Relaxed surfaces of YNiGe (Pnma)

Miller indices refer to the conventional cell with roughly a = 6.9 Å, b = 4.2 Å, c = 7.3 Å. A slab's termination, or an adsorbate's site, needn't be the most stable one. Unless it was free, the lattice is the bulk crystal's, which may come from another functional.

A (101) slab (8 Ge, 8 Ni and 8 Y atoms), relaxed in RPBE:
24
Lattice="4.2691 0 0 0 10.1765 0 0 0 23.4275" pbc="T T F"
Y 1.067 1.53 7.736
Ge 1.067 4.574 7.797
Y 3.202 6.621 7.753
Ni 3.202 9.749 8.24
Ni 3.202 3.698 8.543
Ge 1.067 8.691 8.455
Ge 3.202 1.484 9.741
Ni 1.067 6.496 9.726
Ni 1.067 0.492 10.577
Ge 3.202 5.567 10.594
Y 1.067 3.486 10.664
Y 3.202 8.617 10.731
Y 1.067 6.394 12.697
Y 3.202 1.347 12.764
Ge 1.067 9.443 12.833
Ni 3.202 4.342 12.851
Ge 1.067 3.35 13.686
Ni 3.202 8.515 13.702
Ni 1.067 1.136 14.884
Ge 3.202 6.319 14.972
Ni 1.067 5.261 15.187
Ge 3.202 0.259 15.631
Y 3.202 3.304 15.691
Y 1.067 8.389 15.674

A (101) slab with C added as an adsorbate (1 C, 16 Ge, 16 Ni and 16 Y atoms), relaxed in RPBE with the first 24 atoms held:
49
Lattice="8.5382 0 0 0 10.1765 0 0 0 23.4275" pbc="T T F"
Y 1.067 1.53 6.486
Y 5.336 1.53 6.486
Ge 1.067 4.574 6.547
Ge 5.336 4.574 6.547
Y 3.202 6.621 6.503
Y 7.471 6.621 6.503
Ni 3.202 9.749 6.99
Ni 7.471 9.749 6.99
Ge 1.067 8.691 7.205
Ge 5.336 8.691 7.205
Ni 3.202 3.698 7.293
Ni 7.471 3.698 7.293
Ge 3.202 1.484 8.491
Ge 7.471 1.484 8.491
Ni 1.067 6.496 8.476
Ni 5.336 6.496 8.476
Ni 1.067 0.492 9.327
Ni 5.336 0.492 9.327
Ge 3.202 5.567 9.344
Ge 7.471 5.567 9.344
Y 1.067 3.486 9.414
Y 5.336 3.486 9.414
Y 3.202 8.617 9.481
Y 7.471 8.617 9.481
Y 5.336 6.374 11.445
Y 3.203 1.354 11.529
Y 7.469 1.354 11.529
Y 1.067 6.39 11.472
Ni 3.213 4.345 11.589
Ni 7.46 4.345 11.589
Ge 1.067 9.446 11.585
Ge 5.336 9.434 11.581
Ge 1.067 3.404 12.363
Ge 5.336 3.362 12.397
Ni 3.196 8.512 12.455
Ni 7.476 8.512 12.455
Ni 5.336 1.069 13.568
Ge 3.159 6.305 13.689
Ge 7.513 6.305 13.69
Ni 1.067 1.429 13.886
Ni 5.336 5.316 13.987
Ni 1.067 5.138 14.117
Ge 3.201 0.25 14.367
Ge 7.472 0.25 14.367
Y 1.067 8.401 14.427
Y 5.336 8.362 14.424
C 1.067 3.259 14.515
Y 3.388 3.321 14.564
Y 7.285 3.321 14.563

A (101) slab with C added as an adsorbate (1 C, 16 Ge, 16 Ni and 16 Y atoms), relaxed in RPBE with the first 24 atoms held:
49
Lattice="8.5382 0 0 0 10.1765 0 0 0 23.4275" pbc="T T F"
Y 1.067 1.53 6.486
Y 5.336 1.53 6.486
Ge 1.067 4.574 6.547
Ge 5.336 4.574 6.547
Y 3.202 6.621 6.503
Y 7.471 6.621 6.503
Ni 3.202 9.749 6.99
Ni 7.471 9.749 6.99
Ge 1.067 8.691 7.205
Ge 5.336 8.691 7.205
Ni 3.202 3.698 7.293
Ni 7.471 3.698 7.293
Ge 3.202 1.484 8.491
Ge 7.471 1.484 8.491
Ni 1.067 6.496 8.476
Ni 5.336 6.496 8.476
Ni 1.067 0.492 9.327
Ni 5.336 0.492 9.327
Ge 3.202 5.567 9.344
Ge 7.471 5.567 9.344
Y 1.067 3.486 9.414
Y 5.336 3.486 9.414
Y 3.202 8.617 9.481
Y 7.471 8.617 9.481
Y 3.202 1.348 11.539
Y 7.471 1.339 11.501
Ni 7.471 4.222 11.471
Y 1.012 6.405 11.463
Y 5.392 6.405 11.463
Ni 3.202 4.369 11.617
Ge 1.065 9.449 11.593
Ge 5.339 9.449 11.593
Ge 1.053 3.368 12.441
Ge 5.35 3.367 12.441
Ni 3.202 8.516 12.378
Ni 7.471 8.544 12.498
Ni 1.06 1.154 13.635
Ni 5.343 1.154 13.635
Ge 3.202 6.289 13.605
Ni 1.032 5.299 13.933
Ni 5.371 5.299 13.933
Ge 7.471 6.48 13.999
Ge 7.471 0.217 14.368
Y 7.471 3.312 14.419
Y 3.202 3.374 14.424
Ge 3.202 0.39 14.466
Y 1.229 8.406 14.49
Y 5.175 8.406 14.49
C 7.471 8.428 14.688

A (101) slab (16 Ge, 16 Ni and 16 Y atoms), relaxed in RPBE with the first 24 atoms held:
48
Lattice="8.5382 0 0 0 10.1765 0 0 0 23.4275" pbc="T T F"
Y 1.067 1.53 6.486
Y 5.336 1.53 6.486
Ge 1.067 4.574 6.547
Ge 5.336 4.574 6.547
Y 3.202 6.621 6.503
Y 7.471 6.621 6.503
Ni 3.202 9.749 6.99
Ni 7.471 9.749 6.99
Ge 1.067 8.691 7.205
Ge 5.336 8.691 7.205
Ni 3.202 3.698 7.293
Ni 7.471 3.698 7.293
Ge 3.202 1.484 8.491
Ge 7.471 1.484 8.491
Ni 1.067 6.496 8.476
Ni 5.336 6.496 8.476
Ni 1.067 0.492 9.327
Ni 5.336 0.492 9.327
Ge 3.202 5.567 9.344
Ge 7.471 5.567 9.344
Y 1.067 3.486 9.414
Y 5.336 3.486 9.414
Y 3.202 8.617 9.481
Y 7.471 8.617 9.481
Y 1.067 6.397 11.443
Y 5.336 6.397 11.442
Y 3.201 1.354 11.512
Y 7.472 1.354 11.512
Ni 3.202 4.356 11.613
Ni 7.47 4.356 11.613
Ge 1.067 9.45 11.588
Ge 5.336 9.451 11.589
Ge 1.067 3.343 12.436
Ge 5.336 3.343 12.435
Ni 3.201 8.515 12.451
Ni 7.472 8.515 12.451
Ni 1.067 1.131 13.625
Ni 5.336 1.131 13.62
Ge 3.202 6.324 13.704
Ge 7.471 6.324 13.704
Ni 1.067 5.249 13.929
Ni 5.336 5.248 13.928
Ge 3.203 0.254 14.373
Ge 7.47 0.254 14.373
Y 3.202 3.306 14.444
Y 7.471 3.306 14.444
Y 1.067 8.388 14.431
Y 5.336 8.386 14.431
